Relaxed structures: P4/nmm SnO(001) on C2/m As2Te3(001)

6 cells of SnO(001) on 3 of As2Te3(001), with [010] along [1-10]; the film is strained by +4.0% and −1.7% in the plane and −0.1% along its normal. The learned potential PET-MAD placed the film on the substrate, for up to three pairs of terminations. DFT then relaxed up to 6 Å on each side of the interface, with the rest of the substrate held and the rest of the film rigid, and the same atoms of each slab alone.

The strained slab of P4/nmm SnO(001) alone (60 O and 60 Sn atoms), relaxed in r2SCAN+rVV10:
120
Lattice="2.0108 7.3267 0 -12.0649 0 0 0 0 35.84" pbc="T T F"
Sn -1.382 0.372 7.122
Sn -5.069 1.593 7.121
Sn -8.756 2.814 7.122
Sn -0.377 4.035 7.12
Sn -4.063 5.256 7.121
Sn -7.749 6.477 7.121
O -3.226 0.983 8.248
O -6.913 2.204 8.248
O -10.6 3.425 8.248
O -2.221 4.646 8.248
O -5.907 5.867 8.248
O -9.593 7.088 8.248
O -9.259 0.982 8.286
O -0.879 2.204 8.286
O -4.566 3.425 8.286
O -8.252 4.646 8.286
O 0.125 5.866 8.286
O -3.561 7.088 8.286
Sn -7.415 0.372 9.408
Sn -11.101 1.593 9.408
Sn -2.722 2.814 9.408
Sn -6.409 4.035 9.408
Sn -10.095 5.257 9.407
Sn -1.717 6.478 9.408
Sn -1.375 0.363 12.016
Sn -5.062 1.584 12.016
Sn -8.748 2.805 12.016
Sn -0.37 4.027 12.016
Sn -4.056 5.248 12.016
Sn -7.743 6.469 12.016
O -3.217 0.975 13.139
O -6.904 2.196 13.139
O -10.59 3.417 13.139
O -2.212 4.638 13.139
O -5.899 5.859 13.139
O -9.585 7.08 13.139
O -9.249 0.973 13.173
O -0.871 2.194 13.173
O -4.557 3.415 13.173
O -8.244 4.636 13.173
O 0.135 5.857 13.173
O -3.552 7.078 13.173
Sn -7.405 0.364 14.294
Sn -11.092 1.585 14.294
Sn -2.713 2.807 14.294
Sn -6.4 4.028 14.294
Sn -10.086 5.249 14.294
Sn -1.708 6.47 14.294
Sn -1.375 0.363 16.783
Sn -5.062 1.584 16.783
Sn -8.748 2.805 16.783
Sn -0.37 4.027 16.783
Sn -4.056 5.248 16.783
Sn -7.743 6.469 16.783
O -9.249 0.973 17.939
O -3.217 0.975 17.905
O -6.904 2.196 17.905
O -0.871 2.194 17.939
O -10.59 3.417 17.905
O -4.557 3.415 17.939
O -8.244 4.636 17.939
O -2.212 4.638 17.905
O -5.899 5.859 17.905
O 0.135 5.857 17.939
O -9.585 7.08 17.905
O -3.552 7.078 17.939
Sn -7.405 0.364 19.061
Sn -11.092 1.585 19.061
Sn -2.713 2.807 19.061
Sn -6.4 4.028 19.061
Sn -10.086 5.249 19.061
Sn -1.708 6.47 19.061
Sn -1.375 0.363 21.549
Sn -5.062 1.584 21.549
Sn -8.748 2.805 21.549
Sn -0.37 4.027 21.549
Sn -4.056 5.248 21.549
Sn -7.743 6.469 21.549
O -9.249 0.973 22.706
O -3.217 0.975 22.672
O -6.904 2.196 22.672
O -0.871 2.194 22.706
O -10.59 3.417 22.672
O -4.557 3.415 22.706
O -8.244 4.636 22.706
O -2.212 4.638 22.672
O -5.899 5.859 22.672
O 0.135 5.857 22.706
O -9.585 7.08 22.672
O -3.552 7.078 22.706
Sn -7.405 0.364 23.827
Sn -11.092 1.585 23.827
Sn -2.713 2.807 23.827
Sn -6.4 4.028 23.827
Sn -10.086 5.249 23.827
Sn -1.708 6.47 23.827
Sn -1.379 0.374 26.434
Sn -5.065 1.595 26.434
Sn -8.752 2.816 26.434
Sn -0.373 4.037 26.434
Sn -4.06 5.258 26.434
Sn -7.746 6.479 26.434
O -9.257 0.984 27.591
O -3.223 0.982 27.557
O -6.909 2.203 27.557
O -0.879 2.206 27.591
O -10.596 3.424 27.557
O -4.565 3.427 27.591
O -8.252 4.648 27.591
O -2.217 4.645 27.557
O -5.904 5.867 27.557
O 0.127 5.869 27.591
O -9.59 7.088 27.557
O -3.56 7.09 27.591
Sn -7.413 0.372 28.72
Sn -11.1 1.593 28.72
Sn -2.721 2.815 28.72
Sn -6.408 4.036 28.72
Sn -10.094 5.257 28.72
Sn -1.716 6.478 28.72
